Relaxed point defects in BSe (R3m)

Each is one defect in a periodic cell, named by the atoms that it adds and removes. Nearby atoms may have rearranged, and its site needn't be the most stable one. Unless it was free, the lattice is the bulk crystal's, which may come from another functional.

One interstitial H atom (B24HSe24, charge +1), loosely relaxed in r2SCAN+rVV10:
49
Lattice="-4.8561 -8.4109 0 -6.4747 -1.8691 7.1761 -6.4747 1.8691 -7.1761" pbc="T T T"
H -11.368 -6.503 -6.303
B -9.724 -3.734 -5.448
B -8.11 -0.927 -5.449
B -11.333 -6.541 -5.005
Se -8.1 -2.797 -4.517
Se -9.659 -5.58 -4.435
Se -6.476 -0.056 -4.442
Se -16.14 -7.448 -0.99
Se -6.534 -7.44 -1.002
Se -12.95 -1.926 -0.994
Se -12.948 -7.47 -0.918
Se -9.724 -7.473 -0.915
Se -14.575 -4.663 -0.907
Se -11.335 -4.67 -0.921
Se -8.097 -4.668 -0.916
Se -4.862 -4.665 -0.921
Se -9.708 -1.871 -0.923
Se -6.479 -1.869 -0.923
Se -3.251 -1.864 -0.924
B -12.948 -5.608 0.02
B -9.711 -5.608 0.019
B -6.466 -5.601 0.017
B -3.252 -5.601 0.018
B -11.312 -2.803 0.016
B -8.085 -2.807 0.02
B -4.863 -2.804 0.018
B -1.636 -2.792 0.018
B -9.703 -0.018 0.015
B -6.475 -0.01 0.02
B -3.241 -0.012 0.015
B -14.556 -8.43 1.726
B -11.329 -8.42 1.727
B -8.098 -8.424 1.727
B -12.949 -5.61 1.726
B -9.71 -5.612 1.725
B -6.464 -5.604 1.729
B -11.311 -2.806 1.727
B -8.085 -2.809 1.727
B -4.86 -2.808 1.725
Se -12.948 -7.473 2.662
Se -9.721 -7.475 2.664
Se -6.535 -7.445 2.748
Se -11.335 -4.674 2.661
Se -8.097 -4.673 2.659
Se -4.86 -4.668 2.667
Se -9.708 -1.873 2.665
Se -6.475 -1.87 2.667
Se -3.25 -1.867 2.666
B -6.48 -1.87 6.753

One interstitial H atom (B24HSe24, charge -1), loosely relaxed in r2SCAN+rVV10:
49
Lattice="-4.8561 -8.4109 0 -6.4747 -1.8691 7.1761 -6.4747 1.8691 -7.1761" pbc="T T T"
B -11.342 -6.501 -5.465
B -9.695 -3.707 -5.499
B -8.094 -0.912 -5.502
Se -9.723 -5.567 -4.532
Se -8.11 -2.759 -4.529
Se -6.491 0.042 -4.533
Se -14.701 -4.547 -1.079
Se -12.954 -7.478 -0.903
Se -16.183 -7.432 -0.922
Se -9.718 -7.428 -0.929
Se -6.485 -7.428 -0.921
Se -4.874 -4.666 -0.925
Se -11.344 -4.624 -0.899
Se -8.084 -4.635 -0.932
Se -6.466 -1.879 -0.938
Se -12.962 -1.825 -0.915
Se -9.727 -1.841 -0.903
Se -3.255 -1.79 -0.928
B -14.571 -8.381 0.028
B -8.114 -8.36 0.007
B -4.859 -8.369 0.004
B -6.48 -5.565 0.011
B -9.693 -5.542 0.001
B -11.352 -2.777 0.032
B -8.089 -2.783 0.008
B -4.847 -2.797 -0.006
B -6.481 -0.021 -0.005
B -12.408 -5.904 0.301
H -11.426 -6.467 0.738
B -14.567 -8.386 1.736
B -11.338 -8.402 1.717
B -8.101 -8.37 1.714
B -9.704 -5.562 1.725
B -6.475 -5.575 1.716
B -11.339 -2.782 1.74
B -8.094 -2.783 1.717
B -4.851 -2.792 1.703
B -12.934 -5.594 1.84
Se -4.844 -4.654 2.645
Se -3.241 -1.841 2.634
Se -12.961 -7.493 2.737
Se -9.722 -7.448 2.655
Se -6.485 -7.435 2.661
Se -11.303 -4.62 2.739
Se -8.08 -4.631 2.673
Se -6.471 -1.862 2.653
Se -9.724 -1.837 2.66
B -9.678 -7.411 7.143
B -8.124 -4.669 7.137

One interstitial H atom (B24HSe24, atomic moments summing to 0.7 μB), loosely relaxed in r2SCAN+rVV10:
49
Lattice="-4.8561 -8.4109 0 -6.4747 -1.8691 7.1761 -6.4747 1.8691 -7.1761" pbc="T T T"
B -11.337 -6.503 -5.463
B -9.703 -3.705 -5.479
B -8.106 -0.907 -5.486
Se -9.718 -5.567 -4.542
Se -8.109 -2.756 -4.536
Se -6.501 0.042 -4.54
Se -14.679 -4.574 -1.019
Se -12.955 -7.481 -0.911
Se -16.179 -7.441 -0.92
Se -9.718 -7.441 -0.932
Se -6.479 -7.431 -0.925
Se -4.866 -4.655 -0.925
Se -11.319 -4.625 -0.905
Se -8.074 -4.634 -0.924
Se -6.464 -1.875 -0.926
Se -12.956 -1.83 -0.92
Se -9.724 -1.839 -0.902
Se -3.26 -1.802 -0.929
B -14.568 -8.388 0.026
B -8.105 -8.364 -0.001
B -4.858 -8.371 0
B -9.687 -5.553 -0.001
B -6.474 -5.573 0.008
B -11.344 -2.775 0.028
B -8.089 -2.782 0.011
B -4.849 -2.793 -0.005
B -6.483 -0.014 -0.01
B -12.427 -5.89 0.266
H -11.458 -6.449 0.744
B -14.568 -8.39 1.74
B -11.345 -8.393 1.725
B -8.099 -8.371 1.715
B -9.71 -5.565 1.735
B -6.47 -5.579 1.719
B -11.343 -2.773 1.742
B -8.088 -2.776 1.73
B -4.853 -2.786 1.711
B -12.936 -5.588 1.839
Se -9.722 -7.452 2.646
Se -6.483 -7.44 2.647
Se -4.851 -4.648 2.638
Se -3.247 -1.835 2.634
Se -12.966 -7.482 2.724
Se -11.312 -4.614 2.725
Se -8.084 -4.638 2.66
Se -6.469 -1.852 2.656
Se -9.723 -1.842 2.657
B -9.689 -7.426 7.147
B -8.119 -4.661 7.135
